Relaxed surfaces of SrNb2Se4 (Pbcn)

Miller indices refer to the conventional cell with roughly a = 15.4 Å, b = 7.0 Å, c = 6.1 Å. A slab's termination, or an adsorbate's site, needn't be the most stable one. Unless it was free, the lattice is the bulk crystal's, which may come from another functional.

A (100) slab (8 Nb, 16 Se and 4 Sr atoms), relaxed in r2SCAN+rVV10:
28
Lattice="6.1316 0 0 0 7.0024 0 0 0 30.9543" pbc="T T F"
Sr 1.409 0.956 7.983
Se 3.524 0.9 9.92
Se 3.452 4.376 9.93
Se 0.378 6.116 9.93
Se 0.374 2.737 9.969
Nb 1.419 0.919 11.551
Nb 4.477 2.653 11.603
Nb 1.463 4.44 11.608
Nb 4.471 6.117 11.561
Se 3.41 0.833 13.194
Se 0.349 6.233 13.201
Se 0.449 2.677 13.253
Se 3.518 4.387 13.285
Sr 4.621 2.195 15.475
Sr 1.511 4.807 15.479
Se 2.614 2.615 17.669
Se 5.682 4.325 17.702
Se 5.783 0.769 17.754
Se 2.721 6.169 17.76
Nb 4.669 2.562 19.346
Nb 1.66 0.885 19.393
Nb 1.654 4.35 19.352
Nb 4.712 6.083 19.403
Se 5.754 0.887 21.025
Se 2.68 2.627 21.024
Se 5.758 4.265 20.986
Se 2.607 6.102 21.034
Sr 4.723 6.047 22.972

A (100) slab (8 Nb, 16 Se and 4 Sr atoms), relaxed in r2SCAN+rVV10 with the first 10 atoms held:
28
Lattice="6.1316 0 0 0 7.0024 0 0 0 28.7563" pbc="T T F"
Sr 1.533 1.311 13.279
Sr 4.599 5.691 13.279
Se 3.531 0.851 15.477
Se 0.465 6.151 15.477
Se 0.363 2.727 15.561
Se 3.429 4.275 15.561
Nb 1.441 0.918 17.129
Nb 4.506 6.084 17.129
Nb 4.506 2.583 17.207
Nb 1.441 4.419 17.207
Se 5.753 0.842 7.793
Se 2.687 2.626 7.756
Se 5.753 4.376 7.756
Se 2.687 6.16 7.793
Nb 1.656 0.913 9.414
Nb 4.733 2.615 9.367
Nb 1.667 4.388 9.367
Nb 4.721 6.09 9.414
Se 2.743 2.702 11.027
Se 5.809 4.301 11.027
Se 5.697 0.848 11.085
Se 2.631 6.154 11.085
Se 3.421 0.769 18.787
Se 0.355 6.233 18.787
Se 0.47 2.661 18.858
Se 3.536 4.342 18.858
Sr 4.732 2.03 21.042
Sr 1.667 4.972 21.042
